Relaxed structures: C2/m As2Te3(001) on Pbcm CaNb2O4(010)

3 cells of As2Te3(001) on 3 of CaNb2O4(010), with [110] along [10-1]; the film is strained by +4.8% and −4.7% in the plane and +0.5% along its normal. The learned potential PET-MAD placed the film on the substrate, for up to three pairs of terminations. DFT then relaxed up to 6 Å on each side of the interface, with the rest of the substrate held and the rest of the film rigid, and the same atoms of each slab alone.

The interface (36 As, 24 Ca, 48 Nb, 96 O and 54 Te atoms), relaxed in r2SCAN+rVV10:
258
Lattice="5.0485 5.8308 0 -10.097 5.8308 0 0 0 67.2" pbc="T T F"
Ca -4.162 4.374 6.763
Ca 0.886 4.374 6.763
Ca -4.162 10.204 6.763
O -5 2.904 8.123
O 0.048 2.904 8.123
O -7.516 4.37 8.107
O -2.468 4.37 8.107
O 2.581 4.37 8.107
O -10.051 5.837 8.123
O -5.003 5.837 8.123
O 0.046 5.837 8.123
O -5 8.734 8.123
O -2.498 1.453 8.192
O -7.547 7.284 8.192
O -2.498 7.284 8.192
Nb -0.821 1.455 9.412
Nb -3.309 2.902 9.442
Nb 1.739 2.902 9.442
Nb -5.856 4.37 9.403
Nb -0.808 4.37 9.403
Nb -8.359 5.838 9.443
Nb -3.31 5.838 9.443
Nb 1.738 5.838 9.443
Nb -5.87 7.286 9.412
Nb -0.821 7.286 9.412
Nb -3.309 8.733 9.442
Nb -5.856 10.201 9.403
O -2.458 1.455 10.734
O -7.525 4.371 10.712
O -2.476 4.371 10.712
O 2.572 4.371 10.712
O -7.506 7.286 10.734
O -2.458 7.286 10.734
O -5.024 2.923 10.753
O 0.025 2.923 10.753
O -10.074 5.823 10.755
O -5.026 5.823 10.755
O 0.023 5.823 10.755
O -5.024 8.754 10.753
Ca 0.966 1.458 12.341
Ca -4.082 7.289 12.341
Ca 0.966 7.289 12.341
Ca -6.015 4.373 12.427
Ca -0.966 4.373 12.427
Ca -6.015 10.204 12.427
O -0.039 0.027 14.02
O -0.039 2.888 14.02
O -2.561 4.373 14.045
O 2.487 4.373 14.045
O -5.087 5.858 14.02
O -0.039 5.858 14.02
O -5.087 8.719 14.02
O -0.039 8.719 14.02
O -2.561 10.204 14.045
O -7.64 7.289 14.088
O -2.592 7.289 14.088
O 2.457 7.289 14.088
Nb -4.245 4.373 15.309
Nb 0.804 4.373 15.309
Nb -4.245 10.204 15.309
Nb 0.804 1.458 15.398
Nb -1.738 2.915 15.354
Nb -6.786 5.831 15.354
Nb -1.738 5.831 15.354
Nb 3.311 5.831 15.354
Nb -4.245 7.289 15.398
Nb 0.804 7.289 15.398
Nb -6.786 8.746 15.354
Nb -1.738 8.746 15.354
O -2.592 4.373 16.62
O 2.457 4.373 16.62
O -2.592 10.204 16.62
O -5.087 2.943 16.687
O -0.039 2.943 16.687
O -5.087 5.804 16.687
O -0.039 5.804 16.687
O 5.01 5.804 16.687
O -7.61 7.289 16.662
O -2.561 7.289 16.662
O 2.487 7.289 16.662
O -5.087 8.773 16.687
Ca -0.966 1.458 18.281
Ca -6.015 7.289 18.281
Ca -0.966 7.289 18.281
Ca -4.082 4.373 18.366
Ca 0.966 4.373 18.366
Ca -4.082 10.204 18.366
O -2.457 1.458 20.027
O 0.039 2.888 19.96
O -7.536 4.373 19.985
O -2.487 4.373 19.985
O 2.561 4.373 19.985
O -10.058 5.858 19.96
O -5.01 5.858 19.96
O 0.039 5.858 19.96
O -7.505 7.289 20.027
O -2.457 7.289 20.027
O -5.01 8.719 19.96
O 0.039 8.719 19.96
Nb -5.852 4.373 21.249
Nb -0.804 4.373 21.249
Nb -5.852 10.204 21.249
Nb -0.804 1.458 21.338
Nb -3.311 2.915 21.293
Nb 1.738 2.915 21.293
Nb -8.359 5.831 21.293
Nb -3.311 5.831 21.293
Nb 1.738 5.831 21.293
Nb -5.852 7.289 21.338
Nb -0.804 7.289 21.338
Nb -3.311 8.746 21.293
O -2.487 1.458 22.602
O -5.01 2.943 22.627
O 0.039 2.943 22.627
O -7.505 4.373 22.56
O -2.457 4.373 22.56
O 2.592 4.373 22.56
O -5.01 5.804 22.627
O 0.039 5.804 22.627
O -7.536 7.289 22.602
O -2.487 7.289 22.602
O -5.01 8.773 22.627
O -5.01 11.635 22.627
Ca 0.966 1.458 24.221
Ca -4.082 7.289 24.221
Ca 0.966 7.289 24.221
Ca -6.015 4.373 24.306
Ca -0.966 4.373 24.306
Ca -6.015 10.204 24.306
O -0.036 2.898 25.892
O -2.584 4.373 25.907
O 2.473 4.369 25.918
O -5.089 5.846 25.89
O -0.036 5.848 25.879
O 5.012 5.841 25.909
O -2.602 7.292 25.947
O 2.457 7.287 25.948
O -5.09 8.734 25.907
O -0.039 8.734 25.885
O -2.594 10.204 25.922
O -7.652 7.288 25.963
Nb -1.746 2.927 27.196
Nb -4.241 4.373 27.224
Nb 0.804 4.38 27.22
Nb -6.802 5.823 27.202
Nb -1.749 5.828 27.191
Nb 3.302 5.83 27.208
Nb 0.799 7.293 27.236
Nb -6.794 8.75 27.215
Nb -1.749 8.756 27.199
Nb 0.793 1.459 27.261
Nb -4.251 7.288 27.251
Nb -4.248 10.206 27.257
O -2.566 4.373 28.411
O 2.471 4.375 28.416
O -2.563 10.201 28.429
O -0.077 2.916 28.495
O -5.12 5.824 28.478
O -0.078 5.855 28.465
O 4.956 5.863 28.517
O -7.601 7.281 28.507
O -2.538 7.286 28.476
O 2.495 7.293 28.489
O -5.131 8.706 28.505
O -0.076 8.729 28.477
Ca -0.94 1.556 30.071
Ca -5.951 7.166 30.057
Ca -0.888 7.308 30.054
As 3.325 3.989 31.24
As 1.133 5.14 31.156
As -3.415 6.959 31.814
Te 1.648 7.454 32.278
Te -2.025 9.184 32.498
Te -5.179 11.356 32.577
Te -1.853 5.178 32.79
Te 1.475 3.258 32.965
Te -5.519 6.881 33.311
As -0.775 7.451 34.395
As 2.695 5.643 34.511
As -4.173 9.303 34.492
Te -1.158 1.934 35.623
Te -4.551 3.814 35.605
Te -7.971 5.716 35.573
Te 0.481 5.601 36.215
Te -2.872 7.522 36.179
Te -6.325 9.537 36.206
As -0.026 0.016 37.345
As -3.392 1.96 37.345
As -6.758 3.904 37.345
Te 1.249 2.361 38.786
Te -2.116 4.304 38.786
Te -5.482 6.248 38.786
Te 2.905 6.048 39.306
Te -0.46 7.991 39.306
Te -3.826 9.935 39.306
As -0.98 2.374 40.321
As -4.346 4.317 40.321
As -7.711 6.261 40.321
As 0.552 5.764 41.582
As -2.814 7.707 41.582
As -6.18 9.651 41.582
Te 0.047 0.131 42.615
Te -3.319 2.074 42.615
Te -6.685 4.018 42.615
Te 1.686 3.823 43.116
Te -1.679 5.766 43.116
Te -5.045 7.71 43.116
As 2.97 6.155 44.562
As -0.396 8.098 44.562
As -3.762 10.042 44.562
Te -0.857 2.573 45.602
Te -4.222 4.517 45.602
Te -7.588 6.46 45.602
Te 0.812 6.294 46.353
Te -2.554 8.237 46.353
Te -5.919 10.181 46.353
As 0.346 0.768 47.388
As -3.02 2.712 47.388
As -6.386 4.655 47.388
Te 1.621 3.112 48.828
Te -1.744 5.056 48.828
Te -5.11 7 48.828
Te 3.277 6.799 49.348
Te -0.088 8.743 49.348
Te -3.454 10.687 49.348
As -0.608 3.126 50.363
As -3.974 5.069 50.363
As -7.339 7.013 50.363
As 0.923 6.516 51.624
As -2.442 8.459 51.624
As -5.808 10.403 51.624
Te 0.419 0.883 52.657
Te -2.947 2.826 52.657
Te -6.313 4.77 52.657
Te 2.058 4.574 53.158
Te -1.307 6.518 53.158
Te -4.673 8.462 53.158
As -1.707 1.076 54.605
As -5.073 3.019 54.605
As -8.438 4.963 54.605
Te -0.526 3.295 55.71
Te -3.891 5.238 55.71
Te -7.257 7.182 55.71
Te 1.145 6.995 56.401
Te -2.221 8.938 56.401
Te -5.587 10.882 56.401
As 0.648 1.409 57.501
As -2.718 3.353 57.501
As -6.083 5.297 57.501
Te 1.956 3.797 58.953
Te -1.41 5.741 58.953
Te -4.776 7.685 58.953
Te -1.484 1.664 59.481
Te -4.849 3.608 59.481
Te -8.215 5.551 59.481
As -0.287 3.784 60.4
As -3.653 5.727 60.4
As -7.019 7.671 60.4

The strained slab of C2/m As2Te3(001) alone (36 As and 54 Te atoms), relaxed in r2SCAN+rVV10:
90
Lattice="5.0485 5.8308 0 -10.097 5.8308 0 0 0 43.2" pbc="T T F"
As 0.206 5.134 7.259
As -3.161 7.079 7.259
As -6.527 9.022 7.259
Te 1.411 7.272 8.104
Te -1.954 9.216 8.104
Te -5.32 11.16 8.104
Te 1.362 3.23 8.758
Te -2.004 5.174 8.758
Te -5.37 7.119 8.758
As 2.663 5.599 10.077
As -0.703 7.543 10.077
As -4.068 9.487 10.078
Te -1.199 1.926 11.222
Te -4.564 3.87 11.221
Te -7.93 5.815 11.222
Te 0.448 5.631 11.833
Te -2.917 7.575 11.833
Te -6.284 9.518 11.832
As -0.045 0.045 12.97
As -3.41 1.989 12.97
As -6.776 3.932 12.97
Te 1.231 2.389 14.411
Te -2.135 4.333 14.411
Te -5.5 6.276 14.411
Te 2.887 6.076 14.931
Te -0.479 8.02 14.931
Te -3.845 9.963 14.931
As -0.998 2.402 15.946
As -4.364 4.346 15.946
As -7.73 6.29 15.946
As 0.533 5.792 17.207
As -2.832 7.736 17.207
As -6.198 9.68 17.207
Te 0.028 0.159 18.241
Te -3.337 2.103 18.241
Te -6.703 4.047 18.241
Te 1.668 3.851 18.741
Te -1.698 5.795 18.741
Te -5.063 7.738 18.741
As 2.951 6.183 20.188
As -0.415 8.127 20.188
As -3.78 10.071 20.188
Te -0.875 2.602 21.227
Te -4.241 4.545 21.227
Te -7.606 6.489 21.227
Te 0.794 6.322 21.978
Te -2.572 8.266 21.978
Te -5.938 10.209 21.978
As 0.327 0.797 23.013
As -3.038 2.74 23.013
As -6.404 4.684 23.013
Te 1.603 3.141 24.453
Te -1.763 5.085 24.453
Te -5.128 7.028 24.453
Te 3.259 6.828 24.974
Te -0.107 8.772 24.974
Te -3.473 10.715 24.974
As -0.626 3.154 25.988
As -3.992 5.098 25.988
As -7.358 7.041 25.988
As 0.905 6.544 27.249
As -2.461 8.488 27.249
As -5.826 10.431 27.249
Te 0.4 0.911 28.283
Te -2.965 2.855 28.283
Te -6.331 4.798 28.283
Te 2.04 4.603 28.783
Te -1.326 6.547 28.783
Te -4.691 8.49 28.783
As -1.726 1.104 30.23
As -5.091 3.048 30.23
As -8.457 4.991 30.23
Te -0.544 3.323 31.335
Te -3.91 5.267 31.335
Te -7.275 7.21 31.335
Te 1.126 7.023 32.026
Te -2.239 8.967 32.026
Te -5.605 10.911 32.026
As 0.63 1.438 33.126
As -2.736 3.382 33.126
As -6.102 5.325 33.126
Te 1.937 3.826 34.578
Te -1.429 5.77 34.578
Te -4.794 7.713 34.578
Te -1.502 1.693 35.106
Te -4.868 3.636 35.106
Te -8.233 5.58 35.106
As -0.306 3.812 36.025
As -3.671 5.756 36.025
As -7.037 7.7 36.025

The interface (36 As, 24 Ca, 48 Nb, 96 O and 54 Te atoms), relaxed in r2SCAN+rVV10:
258
Lattice="5.0485 5.8308 0 -10.097 5.8308 0 0 0 67.2" pbc="T T F"
Ca -0.813 1.465 6.675
Ca -5.861 7.295 6.675
Ca -0.813 7.295 6.675
O 0.015 0.055 8.188
O -2.452 1.456 8.182
O 0.018 2.857 8.191
O -7.522 4.369 8.18
O -2.473 4.369 8.18
O 2.575 4.369 8.18
O -5.033 5.886 8.188
O 0.015 5.886 8.188
O -7.5 7.287 8.182
O -2.452 7.287 8.182
O -5.031 8.688 8.191
O 0.018 8.688 8.191
Nb -3.318 2.927 9.44
Nb 1.731 2.927 9.44
Nb -5.858 4.371 9.405
Nb -0.809 4.371 9.405
Nb -8.366 5.815 9.438
Nb -3.317 5.815 9.438
Nb 1.731 5.815 9.438
Nb -3.318 8.758 9.44
Nb -5.858 10.202 9.405
Nb -0.817 1.456 9.563
Nb -5.865 7.287 9.563
Nb -0.817 7.287 9.563
O -7.514 4.372 10.712
O -2.466 4.372 10.712
O 2.583 4.372 10.712
O -2.516 1.457 10.765
O -5.005 2.955 10.806
O 0.043 2.955 10.806
O -5.004 5.791 10.805
O 0.044 5.791 10.805
O -7.565 7.287 10.765
O -2.516 7.287 10.765
O -5.005 8.786 10.806
O -5.004 11.622 10.805
Ca 0.966 1.458 12.382
Ca -4.082 7.289 12.382
Ca 0.966 7.289 12.382
Ca -6.015 4.373 12.468
Ca -0.966 4.373 12.468
Ca -6.015 10.204 12.468
O -0.039 0.027 14.062
O -0.039 2.888 14.062
O -2.561 4.373 14.086
O 2.487 4.373 14.086
O -5.087 5.858 14.062
O -0.039 5.858 14.062
O -7.64 7.289 14.129
O -2.592 7.289 14.129
O 2.457 7.289 14.129
O -5.087 8.719 14.062
O -0.039 8.719 14.062
O -2.561 10.204 14.086
Nb 0.804 1.458 15.44
Nb -1.738 2.915 15.395
Nb -4.245 4.373 15.351
Nb 0.804 4.373 15.351
Nb -6.786 5.831 15.395
Nb -1.738 5.831 15.395
Nb 3.311 5.831 15.395
Nb -4.245 7.289 15.44
Nb 0.804 7.289 15.44
Nb -6.786 8.746 15.395
Nb -1.738 8.746 15.395
Nb -4.245 10.204 15.351
O -5.087 2.943 16.729
O -0.039 2.943 16.729
O -2.592 4.373 16.661
O 2.457 4.373 16.661
O -5.087 5.804 16.729
O -0.039 5.804 16.729
O 5.01 5.804 16.729
O -7.61 7.289 16.704
O -2.561 7.289 16.704
O 2.487 7.289 16.704
O -5.087 8.773 16.729
O -2.592 10.204 16.661
Ca -0.966 1.458 18.322
Ca -6.015 7.289 18.322
Ca -0.966 7.289 18.322
Ca -4.082 4.373 18.408
Ca 0.966 4.373 18.408
Ca -4.082 10.204 18.408
O 0.039 2.888 20.002
O -7.536 4.373 20.026
O -2.487 4.373 20.026
O 2.561 4.373 20.026
O -10.058 5.858 20.002
O -5.01 5.858 20.002
O 0.039 5.858 20.002
O -5.01 8.719 20.002
O 0.039 8.719 20.002
O -2.457 1.458 20.069
O -7.505 7.289 20.069
O -2.457 7.289 20.069
Nb -3.311 2.915 21.335
Nb 1.738 2.915 21.335
Nb -5.852 4.373 21.291
Nb -0.804 4.373 21.291
Nb -8.359 5.831 21.335
Nb -3.311 5.831 21.335
Nb 1.738 5.831 21.335
Nb -3.311 8.746 21.335
Nb -5.852 10.204 21.291
Nb -0.804 1.458 21.38
Nb -5.852 7.289 21.38
Nb -0.804 7.289 21.38
O -2.487 1.458 22.644
O -7.505 4.373 22.601
O -2.457 4.373 22.601
O 2.592 4.373 22.601
O -7.536 7.289 22.644
O -2.487 7.289 22.644
O -5.01 2.943 22.669
O 0.039 2.943 22.669
O -5.01 5.804 22.669
O 0.039 5.804 22.669
O -5.01 8.773 22.669
O -5.01 11.635 22.669
Ca 0.966 1.458 24.262
Ca -6.015 4.373 24.348
Ca -0.966 4.373 24.348
Ca -4.082 7.289 24.262
Ca 0.966 7.289 24.262
Ca -6.015 10.204 24.348
O -0.047 0.041 25.923
O -0.049 2.88 25.922
O -5.091 5.876 25.921
O -0.044 5.873 25.921
O -5.09 8.719 25.922
O -0.039 8.718 25.93
O -7.578 4.382 25.967
O -2.533 4.376 25.971
O 2.516 4.379 25.966
O -7.643 7.297 26.008
O -2.59 7.298 26.006
O 2.449 7.296 26.016
Nb -4.228 4.385 27.176
Nb 0.818 4.377 27.164
Nb -4.225 10.212 27.171
Nb 0.804 1.464 27.314
Nb -1.742 2.908 27.288
Nb -6.782 5.858 27.279
Nb -1.731 5.852 27.276
Nb 3.311 5.854 27.284
Nb -4.241 7.307 27.312
Nb 0.805 7.3 27.327
Nb -6.784 8.74 27.282
Nb -1.73 8.745 27.282
O -5.06 3.01 28.531
O -0.021 2.978 28.514
O -2.614 4.39 28.521
O 2.425 4.375 28.499
O -0.02 5.749 28.507
O -5.07 5.793 28.507
O -7.615 7.296 28.51
O -2.558 7.282 28.507
O 2.484 7.289 28.517
O -5.06 8.826 28.511
O -2.61 10.214 28.506
O -5.068 11.603 28.507
Ca 0.835 4.284 30.145
Ca -4.245 4.531 30.162
Ca -4.215 10.265 30.165
As -2.088 8.267 31.179
As 0.091 7.041 31.316
As 3.407 4.246 31.914
Te -6.649 4.728 32.364
Te -0.228 0.627 32.57
Te -3.389 2.767 32.663
Te -5.125 8.294 32.894
Te -1.827 6.372 32.981
Te 1.3 4.157 33.399
As -4.034 10.552 34.483
As 2.67 6.577 34.592
As -0.571 8.755 34.58
Te -1.131 2.99 35.655
Te -4.415 5.033 35.694
Te -7.809 6.924 35.694
Te 3.976 4.79 36.263
Te 0.513 6.809 36.29
Te -2.777 8.703 36.295
As 0.083 1.18 37.429
As -3.283 3.123 37.429
As -6.649 5.067 37.429
Te 1.359 3.524 38.87
Te -2.007 5.468 38.87
Te -5.373 7.411 38.87
Te -2.034 1.38 39.39
Te -5.4 3.324 39.39
Te -8.765 5.268 39.39
As -0.871 3.537 40.404
As -4.236 5.481 40.404
As -7.602 7.424 40.404
As 4.026 4.984 41.665
As 0.661 6.927 41.665
As -2.705 8.871 41.665
Te 0.156 1.294 42.699
Te -3.21 3.238 42.699
Te -6.575 5.182 42.699
Te 1.795 4.986 43.199
Te -1.57 6.93 43.199
Te -4.936 8.873 43.199
As -1.97 1.487 44.646
As -5.336 3.431 44.646
As -8.701 5.375 44.646
Te -0.748 3.737 45.685
Te -4.113 5.68 45.685
Te -7.479 7.624 45.685
Te 4.287 5.513 46.437
Te 0.921 7.457 46.437
Te -2.444 9.401 46.437
As 0.455 1.932 47.471
As -2.911 3.875 47.471
As -6.277 5.819 47.471
Te 1.73 4.276 48.912
Te -1.635 6.219 48.912
Te -5.001 8.163 48.912
Te -1.662 2.132 49.432
Te -5.028 4.076 49.432
Te -8.393 6.019 49.432
As -0.499 4.289 50.447
As -3.864 6.233 50.447
As -7.23 8.176 50.447
As 4.398 5.735 51.707
As 1.033 7.679 51.707
As -2.333 9.623 51.707
Te 0.528 2.046 52.741
Te -2.838 3.99 52.741
Te -6.204 5.933 52.741
Te 2.167 5.738 53.241
Te -1.198 7.682 53.241
Te -4.564 9.625 53.241
As -1.598 2.239 54.688
As -4.963 4.183 54.688
As -8.329 6.126 54.688
Te -0.417 4.458 55.793
Te -3.782 6.402 55.793
Te -7.148 8.345 55.793
Te -0.429 0.384 56.484
Te -3.795 2.327 56.484
Te -7.16 4.271 56.484
As 0.757 2.573 57.584
As -2.609 4.516 57.584
As -5.974 6.46 57.584
Te 2.065 4.961 59.036
Te -1.301 6.904 59.036
Te -4.667 8.848 59.036
Te -1.374 2.828 59.565
Te -4.74 4.771 59.565
Te -8.106 6.715 59.565
As -0.178 4.947 60.484
As -3.544 6.891 60.484
As -6.91 8.835 60.484

The slab of Pbcm CaNb2O4(010) alone (24 Ca, 48 Nb and 96 O atoms), relaxed in r2SCAN+rVV10:
168
Lattice="5.0485 5.8308 0 -10.097 5.8308 0 0 0 38.4" pbc="T T F"
Ca -0.813 1.465 7.476
Ca -5.861 7.295 7.476
Ca -0.813 7.295 7.476
O 0.015 0.055 8.989
O -2.452 1.456 8.982
O 0.018 2.857 8.992
O -7.522 4.369 8.981
O -2.473 4.369 8.981
O 2.575 4.369 8.981
O -5.033 5.886 8.989
O 0.015 5.886 8.989
O -7.5 7.287 8.982
O -2.452 7.287 8.982
O -5.031 8.688 8.992
O 0.018 8.688 8.992
Nb -3.318 2.927 10.241
Nb 1.731 2.927 10.241
Nb -5.858 4.371 10.206
Nb -0.809 4.371 10.206
Nb -8.366 5.815 10.239
Nb -3.317 5.815 10.239
Nb 1.731 5.815 10.239
Nb -3.318 8.758 10.241
Nb -5.858 10.202 10.206
Nb -0.817 1.456 10.364
Nb -5.865 7.287 10.364
Nb -0.817 7.287 10.364
O -7.514 4.372 11.513
O -2.466 4.372 11.513
O 2.583 4.372 11.513
O -2.516 1.457 11.566
O -5.005 2.955 11.607
O 0.043 2.955 11.607
O -5.004 5.791 11.606
O 0.044 5.791 11.606
O -7.565 7.287 11.566
O -2.516 7.287 11.566
O -5.005 8.786 11.607
O -5.004 11.622 11.606
Ca 0.966 1.458 13.183
Ca -4.082 7.289 13.183
Ca 0.966 7.289 13.183
Ca -6.015 4.373 13.269
Ca -0.966 4.373 13.269
Ca -6.015 10.204 13.269
O -0.039 0.027 14.863
O -0.039 2.888 14.863
O -2.561 4.373 14.887
O 2.487 4.373 14.887
O -5.087 5.858 14.863
O -0.039 5.858 14.863
O -7.64 7.289 14.93
O -2.592 7.289 14.93
O 2.457 7.289 14.93
O -5.087 8.719 14.863
O -0.039 8.719 14.863
O -2.561 10.204 14.887
Nb 0.804 1.458 16.241
Nb -1.738 2.915 16.196
Nb -4.245 4.373 16.152
Nb 0.804 4.373 16.152
Nb -6.786 5.831 16.196
Nb -1.738 5.831 16.196
Nb 3.311 5.831 16.196
Nb -4.245 7.289 16.241
Nb 0.804 7.289 16.241
Nb -6.786 8.746 16.196
Nb -1.738 8.746 16.196
Nb -4.245 10.204 16.152
O -5.087 2.943 17.53
O -0.039 2.943 17.53
O -2.592 4.373 17.462
O 2.457 4.373 17.462
O -5.087 5.804 17.53
O -0.039 5.804 17.53
O 5.01 5.804 17.53
O -7.61 7.289 17.505
O -2.561 7.289 17.505
O 2.487 7.289 17.505
O -5.087 8.773 17.53
O -2.592 10.204 17.462
Ca -0.966 1.458 19.123
Ca -6.015 7.289 19.123
Ca -0.966 7.289 19.123
Ca -4.082 4.373 19.209
Ca 0.966 4.373 19.209
Ca -4.082 10.204 19.209
O 0.039 2.888 20.802
O -7.536 4.373 20.827
O -2.487 4.373 20.827
O 2.561 4.373 20.827
O -10.058 5.858 20.802
O -5.01 5.858 20.802
O 0.039 5.858 20.802
O -5.01 8.719 20.802
O 0.039 8.719 20.802
O -2.457 1.458 20.87
O -7.505 7.289 20.87
O -2.457 7.289 20.87
Nb -3.311 2.915 22.136
Nb 1.738 2.915 22.136
Nb -5.852 4.373 22.091
Nb -0.804 4.373 22.091
Nb -8.359 5.831 22.136
Nb -3.311 5.831 22.136
Nb 1.738 5.831 22.136
Nb -3.311 8.746 22.136
Nb -5.852 10.204 22.091
Nb -0.804 1.458 22.18
Nb -5.852 7.289 22.18
Nb -0.804 7.289 22.18
O -2.487 1.458 23.445
O -7.505 4.373 23.402
O -2.457 4.373 23.402
O 2.592 4.373 23.402
O -7.536 7.289 23.445
O -2.487 7.289 23.445
O -5.01 2.943 23.469
O 0.039 2.943 23.469
O -5.01 5.804 23.469
O 0.039 5.804 23.469
O -5.01 8.773 23.469
O -5.01 11.635 23.469
Ca 0.966 1.458 25.063
Ca -6.015 4.373 25.149
Ca -0.966 4.373 25.149
Ca -4.082 7.289 25.063
Ca 0.966 7.289 25.063
Ca -6.015 10.204 25.149
O -0.045 0.042 26.722
O -0.03 2.893 26.742
O -5.083 5.862 26.725
O -0.031 5.855 26.741
O -5.093 8.706 26.719
O -0.033 8.713 26.726
O -2.538 4.375 26.765
O 2.503 4.371 26.776
O -7.643 7.289 26.81
O -2.594 7.297 26.797
O 2.45 7.28 26.806
O -2.53 10.205 26.757
Nb -4.228 4.376 27.989
Nb 0.835 4.373 28.037
Nb -4.23 10.205 27.96
Nb 0.812 1.456 28.124
Nb -1.739 2.893 28.065
Nb -6.783 5.847 28.077
Nb 3.312 5.835 28.09
Nb -1.737 5.861 28.065
Nb -4.238 7.294 28.114
Nb 0.81 7.292 28.124
Nb -6.788 8.74 28.089
Nb -1.734 8.738 28.075
O -5.078 2.974 29.337
O 2.479 4.371 29.301
O -5.075 5.778 29.337
O -7.607 7.271 29.324
O -2.56 7.29 29.323
O 2.492 7.303 29.321
O -5.057 8.807 29.335
O -2.607 10.202 29.346
O -5.059 11.592 29.339
O -0.05 2.942 29.355
O -2.596 4.376 29.423
O -0.05 5.809 29.351
Ca -0.768 4.382 30.789
Ca -4.264 10.191 30.831
Ca -4.505 4.375 30.907
